Relaxed point defects in SCa2As2Zn2 (R-3m)

Each is one defect in a periodic cell, named by the atoms that it adds and removes. Nearby atoms may have rearranged, and its site needn't be the most stable one. Unless it was free, the lattice is the bulk crystal's, which may come from another functional.

One S vacancy (As18Ca18S8Zn18), relaxed in r2SCAN+rVV10:
62
Lattice="-2.0501 -5.918 10.2053 -2.0501 1.1836 -20.4107 14.3504 5.918 -10.2053" pbc="T T T"
Zn 8.205 4.734 -24.61
As 6.152 3.55 -23.833
As 10.251 3.547 -23.825
Ca 4.102 2.365 -22.016
Ca 8.191 2.373 -22.018
Ca 6.15 3.551 -18.807
Ca 10.25 3.564 -18.803
As 4.098 2.369 -16.988
As 8.201 2.367 -17.003
Zn 2.047 1.188 -16.212
Zn 6.151 1.188 -16.215
Zn 10.248 1.185 -16.223
Zn 12.3 4.732 -16.212
Zn -2.051 -1.185 -14.404
Zn 2.049 -1.183 -14.399
Zn 4.103 2.37 -14.401
Zn 8.203 2.366 -14.406
As -0.001 -2.369 -13.621
As 2.051 1.186 -13.621
As 6.153 1.183 -13.628
As 10.252 1.183 -13.629
As 12.304 4.735 -13.619
Ca -2.038 -3.544 -11.813
Ca -0.002 0.001 -11.811
Ca 4.103 -0.001 -11.811
Ca 8.202 -0.001 -11.81
Ca 10.252 3.55 -11.81
S -2.048 -1.18 -10.205
S 2.05 -1.184 -10.207
S 6.148 -1.179 -10.205
S 4.102 2.362 -10.206
S 8.2 2.367 -10.204
Ca -0.001 -2.366 -8.601
Ca 2.048 1.184 -8.601
Ca 6.148 1.184 -8.6
Ca 10.252 1.183 -8.6
Ca 12.288 4.728 -8.598
As -2.053 -3.552 -6.791
As -0.001 0.001 -6.782
As 4.097 0.001 -6.783
As 8.199 -0.002 -6.79
As 10.251 3.553 -6.79
Zn 2.047 -1.182 -6.004
Zn 6.147 -1.187 -6.01
Zn 8.202 2.366 -6.012
Zn 12.302 2.369 -6.006
Zn -2.05 -3.549 -4.199
Zn 0.003 -0.001 -4.188
Zn 4.099 -0.004 -4.196
Zn 8.203 -0.004 -4.199
As 2.049 -1.183 -3.407
As 6.153 -1.186 -3.422
Ca 0 -2.381 -1.608
Ca 4.101 -2.367 -1.604
S -2.052 -3.555 0
S 4.105 0.001 -0.001
S 8.195 -0.001 0.001
Ca 2.06 -1.189 1.607
Ca 6.148 -1.182 1.606
As -0.001 -2.364 3.414
As 4.099 -2.366 3.423
Zn 2.045 -3.55 4.199
